Relaxed surfaces of Ag13Zn2 (P-1)

Miller indices refer to the conventional cell with roughly a = 7.1 Å, b = 7.2 Å, c = 7.2 Å, alpha = 91.8°, beta = 119.0°, gamma = 118.6°. A slab's termination, or an adsorbate's site, needn't be the most stable one. Unless it was free, the lattice is the bulk crystal's, which may come from another functional.

A (12-1) slab with OH added as an adsorbate (39 Ag, 1 H, 1 O and 6 Zn atoms), relaxed in RPBE with the first 25 atoms held:
47
Lattice="7.4439 0 0 3.2085 15.4588 0 0 0 20.6957" pbc="T T F"
Ag 7.554 7.359 6.045
Ag 6.127 11.866 6.01
Ag 4.798 0.853 6.308
Ag 2.359 5.369 6.439
Ag 3.438 10.944 6.486
Zn 5.537 9.154 6.561
Ag 8.6 13.24 6.722
Ag 3.209 15.349 6.668
Ag 1.946 2.063 6.752
Ag 7.165 4.465 6.795
Zn 5.095 6.297 6.764
Ag 8.194 10.092 7.025
Ag 5.926 14.546 7.074
Ag 2.98 8.114 7.212
Ag 4.407 3.606 7.262
Ag 6.574 2.114 8.38
Ag 3.701 13.105 8.386
Ag 8.26 6.614 8.644
Ag 5.903 11.074 8.722
Ag 3.782 1.209 8.919
Zn 9.077 14.882 9.016
Ag 1.546 3.566 9.128
Ag 3.514 5.713 9.098
Ag 5.483 7.86 9.067
Zn 8.604 12.004 9.179
Ag 3.221 10.152 9.222
Ag 1.131 0.314 9.317
Ag 6.22 4.768 9.52
Ag 7.867 9.366 9.895
Ag 6.505 13.821 9.871
Ag 2.631 7.831 10.858
Ag 4.126 3.273 10.987
Ag 4.323 12.256 11.076
Ag 6.391 1.267 11.161
Ag 7.298 7 11.31
Ag 5.105 9.372 11.44
Zn 1.605 2.104 11.454
Zn 2.1 5.132 11.479
Ag 9.132 13.649 11.471
Ag 7.042 11.595 11.578
Ag 4.71 6.098 11.693
Ag 3.761 0.434 11.779
Ag 2.232 10.568 11.873
Ag 4.254 14.929 12.053
Ag 6.718 3.949 12.186
O 1.254 4.724 13.201
H 8.556 5.502 13.769

A (12-1) slab (39 Ag and 6 Zn atoms), relaxed in RPBE with the first 25 atoms held:
45
Lattice="7.4439 0 0 3.2085 15.4588 0 0 0 20.6957" pbc="T T F"
Ag 7.554 7.359 6.045
Ag 6.127 11.866 6.01
Ag 4.798 0.853 6.308
Ag 2.359 5.369 6.439
Ag 3.438 10.944 6.486
Zn 5.537 9.154 6.561
Ag 8.6 13.24 6.722
Ag 3.209 15.349 6.668
Ag 1.946 2.063 6.752
Ag 7.165 4.465 6.795
Zn 5.095 6.297 6.764
Ag 8.194 10.092 7.025
Ag 5.926 14.546 7.074
Ag 2.98 8.114 7.212
Ag 4.407 3.606 7.262
Ag 6.574 2.114 8.38
Ag 3.701 13.105 8.386
Ag 8.26 6.614 8.644
Ag 5.903 11.074 8.722
Ag 3.782 1.209 8.919
Zn 9.077 14.882 9.016
Ag 1.546 3.566 9.128
Ag 3.514 5.713 9.098
Ag 5.483 7.86 9.067
Zn 8.604 12.004 9.179
Ag 3.204 10.133 9.228
Ag 1.137 0.347 9.369
Ag 6.173 4.793 9.47
Ag 7.844 9.318 9.927
Ag 6.499 13.822 9.866
Ag 2.62 7.799 10.908
Ag 4.084 3.276 10.979
Ag 4.303 12.287 11.078
Ag 6.338 1.28 11.183
Zn 1.979 5.088 11.433
Ag 7.311 6.883 11.373
Ag 5.069 9.392 11.427
Ag 9.094 13.662 11.475
Zn 1.541 2.22 11.621
Ag 7.024 11.583 11.558
Ag 4.669 6.016 11.748
Ag 3.678 0.479 11.759
Ag 2.221 10.577 11.865
Ag 6.94 4.007 12.062
Ag 4.199 14.969 12.086

A (001) slab (52 Ag and 8 Zn atoms), relaxed in r2SCAN with the first 22 atoms held:
60
Lattice="7.1052 0 0 -0.7487 12.3065 0 0 0 26.2104" pbc="T T F"
Ag 6.135 3.422 10.981
Ag 2.208 9.576 10.981
Ag 3.584 2.397 11.496
Ag 4.065 5.255 11.546
Ag -0.343 8.55 11.496
Ag 0.138 11.408 11.546
Ag 0.9 1.805 12.274
Ag 4.078 7.958 12.274
Ag 6.654 5.753 12.58
Ag 2.727 11.906 12.58
Ag 1.953 4.368 13.105
Ag 5.131 10.521 13.105
Zn 5.675 0.967 13.582
Zn 1.748 7.121 13.582
Ag 5.184 3.661 13.813
Ag 1.257 9.814 13.813
Ag 3.051 1.828 14.191
Ag 6.229 7.981 14.191
Ag 4.096 6.149 14.569
Ag 0.169 12.302 14.569
Zn 0.427 2.689 14.801
Zn 3.605 8.842 14.801
Ag 2.835 0.555 7.336
Zn 2.355 3.147 7.892
Zn 5.567 9.268 8.053
Ag 2.917 10.096 8.132
Ag 6.828 3.906 8.225
Ag 4.978 11.979 8.175
Ag 1.834 5.805 8.254
Zn 0.372 11.024 8.552
Ag 4.681 2.203 8.751
Zn 4.261 4.832 8.817
Ag 0.805 8.379 8.764
Ag 0.677 1.381 9.201
Ag 3.826 7.601 9.269
Ag 6.285 6.263 9.733
Ag 2.376 12.295 9.926
Ag 1.65 3.954 10.344
Ag 4.805 10.175 10.376
Ag 5.707 0.598 10.971
Ag 1.737 6.718 10.976
Ag 3.316 11.554 15.24
Ag 0.136 5.436 15.254
Ag 2.611 4.057 15.821
Ag 5.825 10.243 15.819
Ag 5.279 1.82 16.003
Ag 1.222 8.097 16.159
Ag 5.705 7.455 16.94
Ag 5.19 4.589 16.995
Ag 1.283 10.809 16.99
Ag 2.636 1.355 17.052
Ag 3.151 6.451 17.317
Ag 3.546 9.191 17.425
Ag 0.038 0.32 17.518
Ag 0.399 3.069 17.469
Ag 0.591 5.79 17.979
Ag 3.822 11.845 18.001
Ag 2.841 3.915 18.549
Ag 6.087 9.926 18.472
Ag 5.062 2.221 18.659

A (1-30) slab (65 Ag and 10 Zn atoms), relaxed in r2SCAN with the first 21 atoms held:
75
Lattice="7.1407 0 0 3.027 15.5976 0 0 0 25.1572" pbc="T T F"
Ag 2.604 0.874 10.706
Ag 7.504 12.057 10.787
Ag 6.335 7.484 11.003
Ag 0.589 2.451 11.836
Ag 4.32 9.061 12.133
Ag 9.587 13.475 12.052
Zn 2.534 4.409 12.315
Ag 6.589 14.366 12.45
Ag 5.147 3.679 12.488
Ag 1.727 7.912 12.596
Ag 6.924 9.935 12.579
Ag 4.98 11.957 12.561
Ag 5.674 0.593 12.669
Ag 7.258 5.504 12.707
Zn 4.173 15.461 12.842
Ag 2.387 10.809 13.024
Ag 4.261 6.394 13.105
Ag 3.091 1.821 13.321
Ag 7.512 12.386 14.154
Ag 6.343 7.812 14.37
Ag 1.076 3.398 14.451
Ag 6.978 13.931 7.418
Ag 8.046 4.74 7.686
Ag 8.524 7.683 7.838
Ag 6.034 9.225 7.781
Ag 2.782 10.195 7.834
Zn 5.935 0.244 7.86
Ag 5.308 3.592 7.932
Ag 4.421 14.981 7.854
Ag 3.492 1.259 8.031
Ag 3.436 5.742 7.982
Ag 4.995 11.93 7.95
Zn 7.563 11.353 8.141
Ag 6.034 6.49 8.366
Ag 0.641 2.076 8.53
Ag 9.542 13.121 8.466
Ag 3.888 8.164 9.435
Ag 2.764 3.553 9.687
Ag 7.638 14.723 9.946
Ag 8.328 9.315 10.106
Zn 5.692 10.241 10.145
Ag 5.209 2.004 10.22
Ag 6.807 4.418 10.164
Ag 5.009 13.528 10.236
Ag 1.792 6.278 10.315
Ag 3.08 15.564 10.31
Ag 3.244 11.239 10.382
Zn 4.422 5.581 10.553
Zn 9.425 14.289 14.605
Ag 3.626 4.306 14.848
Ag 3.462 8.631 14.775
Ag 4.915 13.592 14.842
Ag 5.611 2.268 14.937
Ag 1.698 6.342 14.921
Zn 8.155 9.629 15.012
Ag 7.04 15.452 14.993
Ag 5.519 10.554 15.051
Ag 6.209 5.147 15.211
Ag 0.916 0.719 15.47
Ag 2.819 11.705 15.722
Ag 3.038 2.196 16.627
Ag 4.306 6.749 16.691
Ag 7.813 13.38 16.792
Zn 6.285 8.517 17.016
Ag 7.329 3.013 17.126
Ag 5.513 0.68 17.225
Ag 1.712 7.94 17.207
Ag 3.271 14.128 17.175
Zn 4.886 4.028 17.297
Ag 2.286 4.889 17.303
Ag 3.925 9.674 17.323
Ag 5.324 12.187 17.319
Ag 7.814 10.644 17.376
Ag 5.801 15.129 17.471
Ag 6.869 5.939 17.739

A (12-1) slab (65 Ag and 10 Zn atoms), relaxed in r2SCAN:
75
Lattice="7.2543 0 0 3.1249 14.9981 0 0 0 25.2698" pbc="T T F"
Ag 4.702 0.848 7.417
Ag 5.833 11.542 7.428
Ag 7.306 7.193 7.5
Ag 3.217 10.598 7.717
Ag 2.262 5.177 7.771
Zn 5.288 8.899 7.815
Ag 3.114 14.768 7.809
Zn 4.875 6.151 7.945
Ag 1.919 1.975 7.974
Ag 6.921 4.428 8.016
Ag 8.335 12.788 8.089
Ag 5.811 14.186 8.243
Ag 7.898 9.826 8.336
Ag 2.808 7.844 8.368
Ag 4.299 3.506 8.485
Ag 6.515 2.009 9.292
Ag 3.736 12.655 9.492
Ag 3.852 1.157 10.039
Ag 8.106 6.365 9.999
Ag 5.745 10.656 10.048
Ag 5.388 7.63 10.22
Zn 8.988 14.376 10.243
Ag 1.511 3.478 10.259
Ag 3.52 5.577 10.335
Ag 3.164 9.732 10.432
Ag 1.201 0.39 10.51
Zn 8.53 11.595 10.47
Ag 6.079 4.53 10.736
Ag 6.413 13.341 10.892
Ag 7.733 8.977 11.061
Ag 3.859 3.235 11.897
Ag 6.119 1.444 12.056
Ag 2.571 7.517 12.112
Ag 4.17 11.963 12.154
Ag 6.988 6.68 12.536
Zn 1.826 4.942 12.557
Ag 4.945 8.965 12.626
Ag 6.837 11.072 12.635
Ag 8.729 13.178 12.644
Ag 3.562 0.466 12.734
Zn 1.469 2.204 12.713
Ag 2.25 10.181 13.116
Ag 4.431 5.702 13.214
Ag 3.849 14.626 13.158
Ag 6.69 3.91 13.372
Ag 5.941 13.167 14.209
Ag 7.262 8.803 14.378
Ag 4.471 2.615 14.534
Ag 2.094 6.756 14.76
Zn 5.144 10.548 14.8
Ag 3.256 12.412 14.838
Ag 7.029 1.568 14.935
Ag 1.784 3.667 15.01
Zn 4.687 7.767 15.027
Ag 8.287 14.513 15.05
Ag 6.697 5.989 15.231
Ag 7.929 11.488 15.222
Ag 2.443 0.78 15.271
Ag 2.684 9.488 15.778
Ag 4.035 5.136 15.978
Ag 6.251 3.64 16.785
Ag 5.776 12.317 16.934
Ag 3.613 14.299 16.902
Ag 7.863 7.958 17.027
Ag 5.34 9.356 17.181
Zn 5.675 0.994 17.325
Ag 3.629 2.718 17.254
Ag 1.377 5.17 17.296
Ag 1.034 1.968 17.499
Ag 3.306 7.375 17.461
Zn 8.386 13.245 17.455
Ag 3.203 11.546 17.553
Ag 7.842 10.601 17.842
Ag 6.368 14.951 17.77
Ag 5.848 6.298 17.853

A (021) slab (65 Ag and 10 Zn atoms), relaxed in r2SCAN:
75
Lattice="6.9256 0 0 3.4287 15.9728 0 0 0 25.1921" pbc="T T F"
Ag 6.169 3.309 7.465
Ag 8.123 7.739 7.602
Ag 9.389 13.439 7.707
Zn 4.465 11.672 7.766
Ag 5.016 14.34 7.779
Ag 1.912 2.349 7.875
Ag 8.91 10.656 7.859
Zn 6.94 12.454 7.863
Ag 3.722 4.496 7.957
Ag 5.636 6.516 8.004
Ag 3.819 8.603 8.007
Ag 6.642 0.475 8.235
Ag 7.503 15.343 8.249
Ag 6.294 9.819 8.333
Ag 7.957 5.093 8.573
Ag 4.399 2.003 9.225
Zn 3.117 6.559 9.554
Ag 2.087 0.502 9.977
Ag 7.072 2.68 10.043
Ag 8.473 8.848 10.078
Ag 3.932 10.418 10.132
Ag 8.713 12.309 10.23
Ag 6.181 13.523 10.218
Ag 3.529 14.443 10.253
Ag 5.353 4.946 10.368
Ag 5.43 7.985 10.444
Ag 2.664 3.905 10.549
Zn 7.729 6.3 11.004
Ag 7.997 15.57 11.005
Ag 6.514 10.759 11.077
Zn 6.915 0.684 11.714
Ag 4.946 2.53 12.006
Ag 3.027 7.435 12.148
Ag 4.345 12.376 12.063
Ag 9.111 10.607 12.399
Ag 7.304 4.081 12.451
Ag 2.237 1.929 12.593
Ag 7.33 8.5 12.596
Ag 5.496 15.072 12.6
Ag 7.356 12.92 12.741
Ag 5.548 6.393 12.793
Ag 4.707 9.566 13.044
Ag 3.389 4.624 13.129
Ag 9.714 14.47 13.186
Zn 4.316 0.344 13.478
Ag 8.146 6.242 14.115
Ag 6.663 1.431 14.187
Zn 6.93 10.701 14.188
Ag 5.07 13.096 14.643
Ag 2.304 9.016 14.748
Ag 9.307 12.055 14.824
Ag 4.205 2.558 14.939
Ag 1.553 3.478 14.974
Ag 5.947 4.692 14.962
Ag 3.802 6.583 15.06
Ag 6.187 8.153 15.114
Ag 7.587 14.321 15.149
Ag 2.219 0.526 15.215
Zn 4.617 10.442 15.638
Ag 3.335 14.997 15.967
Ag 6.702 11.908 16.619
Ag 7.157 1.658 16.943
Ag 8.366 7.182 16.859
Ag 4.588 0.553 16.957
Ag 3.915 8.398 17.185
Ag 9.024 10.484 17.188
Ag 4.012 12.505 17.235
Zn 7.719 4.547 17.329
Ag 5.75 6.345 17.334
Ag 5.822 14.652 17.317
Ag 2.718 2.661 17.413
Zn 3.269 5.328 17.426
Ag 5.271 3.562 17.485
Ag 6.536 9.262 17.59
Ag 8.49 13.692 17.728

A (10-1) slab (26 Ag and 4 Zn atoms), relaxed in r2SCAN with the first 12 atoms held:
30
Lattice="7.1052 0 0 3.489 6.2887 0 0 0 25.3831" pbc="T T F"
Ag 10.018 5.778 10.526
Ag 4.351 1.37 10.865
Ag 7.43 4.978 11.349
Ag 1.763 0.57 11.688
Ag 6.756 2.339 11.985
Ag 2.882 3.247 12.405
Zn 5.23 4.508 12.978
Ag 10.005 6.024 13.315
Ag 3.832 0.669 13.603
Ag 7.854 4.232 13.996
Ag 1.281 1.506 14.389
Ag 5.703 2.44 14.677
Zn 8.293 2.704 7.5
Ag 5.887 3.663 7.703
Ag 3.202 4.586 7.973
Ag 3.748 1.903 8.115
Zn 6.263 1.079 8.308
Ag 7.781 5.463 8.618
Ag 1.644 0.187 8.735
Ag 1.737 2.9 9.982
Ag 5.015 4 10.316
Zn 3.304 3.843 14.922
Ag 5.655 5.283 15.417
Ag 9.047 6.125 16.072
Ag 3.424 1.584 16.425
Ag 8.366 3.456 16.701
Ag 0.886 0.743 17.244
Ag 5.885 2.509 17.48
Ag 3.833 4.34 17.457
Ag 6.665 5.338 17.905

A (11-1) slab (39 Ag and 6 Zn atoms), relaxed in r2SCAN with the first 15 atoms held:
45
Lattice="7.2543 0 0 -0.2937 9.7552 0 0 0 24.9172" pbc="T T F"
Ag 1.501 2.756 10.848
Ag 0.79 5.748 11.111
Ag 3.419 4.792 11.325
Ag 6.047 3.837 11.54
Ag 5.336 6.829 11.803
Ag 6.038 0.166 12.23
Ag 3.9 2.166 12.41
Ag 3.157 8.98 12.554
Ag 0.442 8.014 12.844
Zn 1.424 0.948 12.888
Zn 1.871 3.673 13.411
Ag 2.56 6.363 13.456
Ag -0.156 5.397 13.746
Ag 6.65 2.455 13.889
Ag 4.512 4.456 14.069
Ag 4.456 0.816 7.53
Ag 4.606 7.608 7.668
Ag 6.728 9.536 7.674
Ag 2.104 8.735 7.919
Ag 1.75 1.786 8.268
Ag 2.431 5.352 8.561
Ag 0.052 6.957 8.666
Ag -0.078 4.093 8.844
Ag 4.161 3.197 9.071
Zn 5.088 5.656 9.362
Ag 6.357 1.592 9.724
Zn 5.455 8.647 9.91
Ag 3.66 0.605 10.142
Ag 2.976 7.441 10.269
Ag 0.758 9.388 10.406
Ag 4.927 7.561 14.454
Ag 4.417 0.875 14.763
Ag 6.766 9.609 14.91
Ag 2.138 8.681 15.107
Ag 1.627 1.968 15.73
Ag 2.139 4.944 15.859
Ag 0.025 6.869 16.15
Ag 6.764 4.029 16.242
Zn 4.749 5.763 16.515
Ag 4.093 3.119 16.573
Zn 5.239 8.431 17.049
Ag 6.194 1.382 17.058
Ag 3.539 0.416 17.374
Ag 2.786 7.298 17.371
Ag 0.635 9.249 17.482

A (10-2) slab (39 Ag and 6 Zn atoms), relaxed in r2SCAN with the first 15 atoms held:
45
Lattice="7.1052 0 0 0.3108 10.1992 0 0 0 24.5064" pbc="T T F"
Ag 4.351 5.901 10.799
Zn 5.23 9.685 10.763
Ag 2.882 8.321 11.005
Ag 6.756 7.335 11.173
Ag 6.529 4.16 11.585
Ag 0.749 10.034 11.758
Ag 1.763 5.709 11.93
Ag 1.536 2.534 12.343
Ag 5.41 1.548 12.511
Ag 3.941 3.967 12.717
Zn 3.062 0.184 12.753
Ag 5.703 8.943 13.335
Ag 3.832 6.876 13.452
Ag 1.281 8.01 13.626
Ag 6.516 5.943 13.744
Ag 0.637 1.163 7.447
Zn 1.161 4.347 7.409
Ag 3.048 2.464 7.645
Ag 5.882 3.239 7.641
Ag 2.838 9.307 7.999
Ag 3.853 5.144 8.092
Ag 4.959 0.557 8.313
Ag 4.95 7.772 8.844
Zn 6.428 5.478 9.044
Ag 1.725 6.691 8.985
Ag 0.317 9.141 9.084
Ag 1.799 3.902 9.878
Ag 6.932 1.837 9.996
Ag 2.552 0.916 10.1
Ag 4.433 3.011 10.095
Zn 1.799 4.463 14.282
Ag 0.89 0.677 14.393
Ag 6.423 3.158 14.452
Ag 3.4 2.102 14.627
Ag 3.467 8.95 15.257
Ag 4.333 5.229 15.57
Ag 5.416 0.347 15.703
Ag 5.971 7.584 15.875
Ag 1.783 6.569 15.976
Zn 6.866 4.878 16.435
Ag 1.01 9.227 16.589
Ag 2.241 3.826 16.805
Ag 0.313 1.902 16.884
Ag 4.896 2.906 16.929
Ag 2.87 0.908 17.046

A (1-11) slab (39 Ag and 6 Zn atoms), relaxed in r2SCAN with the first 15 atoms held:
45
Lattice="7.2996 0 0 0.2228 9.7571 0 0 0 24.8623" pbc="T T F"
Zn 1.563 3.966 10.825
Ag 6.78 2.209 10.921
Ag 4.097 3.002 11.267
Zn 2.015 1.244 11.363
Ag 4.668 9.672 11.775
Ag 3.893 6.019 11.884
Ag 2.207 8.333 12.133
Ag 6.262 7.364 12.485
Ag 1.235 5.758 12.793
Ag 7.177 0.221 12.906
Ag 6.043 4.442 13.02
Ag 1.015 2.835 13.328
Ag 5.07 1.866 13.68
Ag 3.385 4.18 13.929
Ag 2.609 0.528 14.037
Ag 3.279 7.038 7.561
Ag 0.555 7.757 7.704
Zn 5.424 8.76 7.651
Zn 5.829 6.042 7.833
Ag 1.069 4.956 8.003
Ag 7.22 0.806 8.073
Ag 6.13 3.361 8.406
Ag 2.105 2.395 8.853
Ag 3.763 4.754 9.115
Ag 4.645 1.092 9.193
Ag 2.515 9.322 9.175
Ag 4.703 7.626 9.9
Ag 1.735 6.636 10.054
Ag 7.188 8.939 10.309
Ag 6.443 5.335 10.416
Zn 5.3 8.937 14.443
Ag 3.245 7.107 14.462
Ag 0.619 7.952 14.761
Zn 5.732 6.244 14.91
Ag 7.312 1.285 15.529
Ag 0.925 4.9 15.453
Ag 5.732 3.581 15.808
Ag 2.479 2.613 16.025
Ag 4.659 0.918 16.41
Ag 3.646 5.155 16.616
Ag 2.281 9.635 16.727
Ag 4.387 7.866 16.912
Ag 1.68 6.97 17.223
Ag 6.91 8.856 17.244
Ag 6.379 5.941 17.393

A (1-20) slab (39 Ag and 6 Zn atoms), relaxed in r2SCAN with the first 15 atoms held:
45
Lattice="7.1407 0 0 -0.2169 10.2016 0 0 0 24.5319" pbc="T T F"
Ag 5.197 1.966 10.744
Ag 4.32 9.249 10.986
Ag 0 0 11.221
Ag 2.604 0.952 11.456
Ag 1.727 8.236 11.698
Ag 0.589 2.745 12.198
Zn 2.534 4.76 12.22
Ag 0.117 5.916 12.353
Ag 4.261 6.874 12.538
Ag 5.147 4.089 12.555
Ag 5.674 1.125 13.432
Ag 6.343 8.542 13.448
Ag 3.345 9.5 13.633
Zn 1.146 0.453 13.766
Ag 3.091 2.469 13.788
Ag 1.442 6.916 7.294
Ag 0.925 4.064 7.644
Ag 3.484 5.086 7.754
Ag 6.051 5.956 7.955
Ag 5.349 2.975 8.133
Ag 3.877 7.87 8.578
Ag 3.553 0.746 8.737
Zn 5.778 9.878 8.769
Ag 0.662 1.639 9.031
Ag 1.267 9.094 9.002
Ag 2.778 3.321 9.853
Ag 1.837 6.107 9.913
Ag 6.832 4.274 10.124
Ag 6.362 7.501 10.239
Zn 4.466 5.514 10.251
Ag 1.659 7.229 14.314
Ag 0.95 4.192 14.511
Ag 3.552 5.225 14.668
Ag 6.134 6.119 14.833
Ag 5.487 3.201 15.457
Zn 6.141 9.939 15.819
Ag 4.223 8.086 15.877
Ag 3.941 0.889 15.959
Ag 0.843 1.82 16.041
Ag 1.58 9.312 16.153
Ag 2.882 3.569 16.761
Ag 2.23 6.429 16.966
Ag 0.134 4.597 17.132
Zn 4.776 5.561 17.076
Ag 6.756 7.528 17.094

A (1-10) slab (26 Ag and 4 Zn atoms), relaxed in r2SCAN with the first 12 atoms held:
30
Lattice="7.1407 0 0 -3.4609 6.3042 0 0 0 25.4094" pbc="T T F"
Ag 3.099 6.183 10.71
Ag 1.017 4.292 10.895
Ag 4.014 3.396 11.281
Zn -0.71 2.366 11.82
Ag -1.508 5.529 12.17
Ag 1.903 1.998 12.474
Ag 4.485 0.687 12.935
Ag 3.04 5.091 13.329
Ag 0.436 4.172 13.67
Ag 4.972 3.252 14.011
Ag -0.153 1.352 14.405
Ag 2.43 0.041 14.866
Ag 2.753 1.314 7.806
Ag 0.587 3.161 7.783
Ag 0.186 0.283 7.919
Ag 1.257 5.764 8.296
Ag 3.222 3.893 8.663
Ag 5.474 2.137 9.055
Ag -1.355 4.933 9.216
Zn 1.115 1.79 9.935
Ag 3.521 0.748 10.424
Ag 2.391 2.843 15.17
Zn 1.647 5.967 15.379
Ag 4.196 4.87 16.303
Ag 4.997 2.131 16.644
Ag -0.032 4.118 16.578
Ag 0.542 1.293 17.1
Zn 3.006 0.451 17.412
Ag 2.544 3.099 17.883
Ag 2.026 5.878 17.895

A (011) slab (39 Ag and 6 Zn atoms), relaxed in r2SCAN with the first 15 atoms held:
45
Lattice="6.9256 0 0 0.084 10.3774 0 0 0 24.7709" pbc="T T F"
Ag 2.106 2.073 10.792
Ag 3.011 9.3 11.031
Ag 0.32 0.005 11.321
Ag 4.639 1.087 11.61
Ag 5.544 8.314 11.849
Ag 4.993 4.724 12.255
Zn 6.806 2.594 12.371
Ag 0.475 6.149 12.356
Ag 2.233 4.053 12.801
Ag 3.236 6.904 12.818
Ag 2.073 1.148 13.432
Ag 1.154 8.674 13.416
Zn 4.424 2.607 13.863
Ag 3.914 9.429 13.877
Ag 6.238 0.477 13.979
Ag 5.593 7.279 7.271
Ag 6.221 4.268 7.713
Ag 3.668 5.361 7.766
Ag 1.103 6.321 8.2
Ag 1.912 3.235 8.256
Zn 3.307 7.903 8.71
Ag 1.405 9.809 8.673
Ag 3.684 0.915 8.796
Ag 6.51 1.661 9.084
Ag 5.591 9.282 9.217
Ag 4.411 3.445 9.773
Ag 5.458 6.329 9.872
Ag 0.26 4.183 10.347
Ag 2.704 5.654 10.428
Zn 0.866 7.821 10.364
Ag 5.758 7.276 14.383
Ag 6.65 3.986 14.588
Ag 4.038 5.148 14.85
Ag 1.427 6.162 14.988
Ag 2.295 3.032 15.617
Ag 1.772 10.001 15.872
Ag 4.131 0.959 15.967
Zn 3.618 8.093 16.21
Ag 6.841 1.716 16.447
Ag 6.032 9.271 16.384
Ag 4.807 3.574 16.973
Ag 5.648 6.47 17.033
Zn 1.117 7.709 17.101
Ag 0.539 4.422 17.257
Ag 2.953 5.748 17.348

A (12-3) slab (78 Ag and 12 Zn atoms), relaxed in r2SCAN:
90
Lattice="7.1917 0 0 -2.8304 18.0183 0 0 0 27.2587" pbc="T T F"
Ag 2.048 1.307 7.458
Ag 3.263 3.611 8.348
Ag 1.02 5.261 8.331
Zn -0.409 7.629 8.47
Ag -0.902 12.857 8.461
Ag -0.214 2.728 8.617
Ag 1.629 14.44 8.62
Ag 4.361 17.891 8.595
Ag 4.588 1.059 8.673
Ag -0.208 16.83 8.842
Ag 5.473 5.317 9.029
Ag 4.523 15.113 9.042
Ag 2.278 7.739 9.111
Zn 5.277 10.255 9.083
Ag 3.646 12.42 9.088
Ag 2.294 16.755 10.092
Ag 2.16 1.518 10.206
Ag 1.121 12.046 10.179
Ag 4.847 7.809 10.31
Ag 0.198 9.359 10.361
Zn -0.339 14.582 10.356
Ag 2.96 5.354 10.544
Ag 3.031 10.068 10.502
Ag 4.843 3.128 10.581
Ag 0.336 6.489 10.752
Zn -1.832 16.825 11.041
Ag 6.695 1.059 11.1
Ag -1.551 12.025 11.146
Ag 0.515 3.742 11.171
Ag 2.816 14.242 11.189
Ag 4.166 0.719 12.045
Ag 5.271 5.552 12.116
Ag 2.544 7.868 12.145
Zn 2.857 3.157 12.353
Ag 0.416 16.124 12.365
Ag 5.029 9.643 12.527
Ag -1.977 14.474 12.561
Ag 3.195 11.899 12.718
Ag 0.641 13.329 12.657
Ag 3.264 16.693 12.733
Ag 0.678 10.479 12.82
Ag 1.517 0.742 13.005
Zn 1.531 5.478 13.026
Ag -0.119 7.767 13.117
Ag 5.869 2.996 13.201
Ag 4.491 7.343 14.142
Ag -1.497 12.114 14.058
Zn 2.841 9.632 14.233
Ag 2.855 14.368 14.254
Ag 3.694 4.631 14.438
Ag 1.177 3.211 14.541
Ag -1.722 16.436 14.526
Ag 3.731 1.781 14.602
Ag 6.35 0.636 14.698
Ag -0.657 5.467 14.732
Zn 1.515 11.953 14.906
Ag 1.125 17.005 14.893
Ag 1.828 7.242 15.114
Ag -0.898 9.558 15.143
Ag 0.206 14.391 15.213
Ag 1.557 0.868 16.07
Ag 5.923 3.085 16.113
Ag 3.857 11.368 16.088
Ag 4.869 14.051 16.158
Zn 3.373 16.303 16.218
Ag 4.036 8.621 16.506
Ag 1.412 9.756 16.715
Ag -0.471 11.982 16.678
Ag 1.341 5.042 16.757
Zn 4.711 0.528 16.903
Ag 4.174 5.751 16.897
Ag -0.475 7.301 16.949
Ag 3.252 3.064 17.079
Ag 2.212 13.592 17.052
Ag -0.752 16.374 17.166
Ag 2.094 7.371 18.147
Ag 0.727 2.69 18.171
Zn 6.286 4.855 18.176
Ag -1.101 9.793 18.229
Ag 4.211 18.015 18.216
Ag 1.75 16.298 18.416
Ag 2.743 0.67 18.639
Ag 4.586 12.382 18.642
Ag -0.215 14.051 18.585
Ag 4.373 15.237 18.663
Ag 5.274 2.253 18.797
Zn 4.781 7.481 18.788
Ag 3.352 9.849 18.927
Ag 1.109 11.499 18.911
Ag 2.324 13.803 19.801

A (01-1) slab (26 Ag and 4 Zn atoms), relaxed in r2SCAN:
30
Lattice="6.9256 0 0 -0.3202 7.1846 0 0 0 24.7646" pbc="T T F"
Zn 3.652 4.38 7.486
Ag 1.517 2.859 7.987
Ag 4.236 1.741 8.065
Ag 6.819 0.719 8.557
Ag 1.527 5.615 8.672
Ag 5.979 4.002 8.767
Ag 4.24 6.331 9.222
Ag 3.386 3.608 9.967
Ag 2.289 0.936 10.082
Ag -0.241 6.154 10.725
Ag 5.221 1.499 10.809
Ag 0.759 3.336 10.893
Ag 2.559 5.769 11.505
Ag 5.177 4.067 11.962
Zn 0.535 1.102 12.372
Zn 2.894 2.48 12.392
Ag 4.857 6.699 12.803
Ag 0.55 4.998 13.26
Ag 2.67 0.246 13.872
Ag 5.133 2.083 13.956
Ag 3.349 4.612 14.04
Ag 1.139 2.646 14.682
Ag -0.278 7.158 14.797
Ag 5.794 4.436 15.543
Ag 4.055 6.764 15.998
Ag 1.582 5.151 16.093
Ag 3.536 2.863 16.208
Ag 6.118 1.841 16.699
Ag 1.912 0.723 16.778
Zn 6.382 6.387 17.279

A (-111) slab (39 Ag and 6 Zn atoms), relaxed in r2SCAN with the first 18 atoms held:
45
Lattice="7.2543 0 0 0.1233 7.2985 0 0 0 28.602" pbc="T T F"
Ag 6.519 5.206 11.649
Ag 2.041 6.869 12.076
Ag 4.023 2.617 12.305
Ag 6.773 1.146 12.629
Ag 1.625 4.193 12.858
Ag 4.401 5.856 13.285
Zn 1.994 1.652 13.835
Ag 6.171 3.526 13.955
Ag 7.116 6.169 14.244
Ag 4.635 1.013 14.633
Ag 3.542 3.763 14.905
Ag 2.448 6.514 15.177
Ag 7.222 1.358 15.566
Ag 0.913 4 15.856
Zn 5.089 5.875 15.975
Ag 2.683 1.67 16.526
Ag 5.459 3.334 16.953
Ag 0.311 6.381 17.182
Ag 0.454 6.095 7.566
Ag 5.985 3.66 7.708
Ag 3.23 4.632 7.755
Ag 5.529 0.908 8.041
Ag 0.972 1.976 8.261
Ag 2.834 7.075 8.929
Zn 5.408 5.787 8.985
Ag 3.564 2.417 9.33
Ag 1.131 4.432 9.676
Ag 0.091 0.012 10.044
Ag 6.184 2.715 10.361
Ag 3.68 4.885 10.741
Ag 4.623 0.239 10.977
Zn 1.59 2.111 11.099
Ag 3.043 4.894 17.51
Ag 5.089 0.657 17.741
Ag 0.516 2.241 18.109
Zn 5.534 5.407 18.714
Ag 2.455 7.27 18.854
Ag 3.358 2.592 19.106
Ag 0.882 4.789 19.494
Ag 7.058 0.22 19.946
Ag 5.906 2.915 20.098
Ag 3.492 5.034 20.408
Ag 4.404 0.425 20.619
Zn 1.273 2.367 20.61
Ag 6.063 5.414 21.333
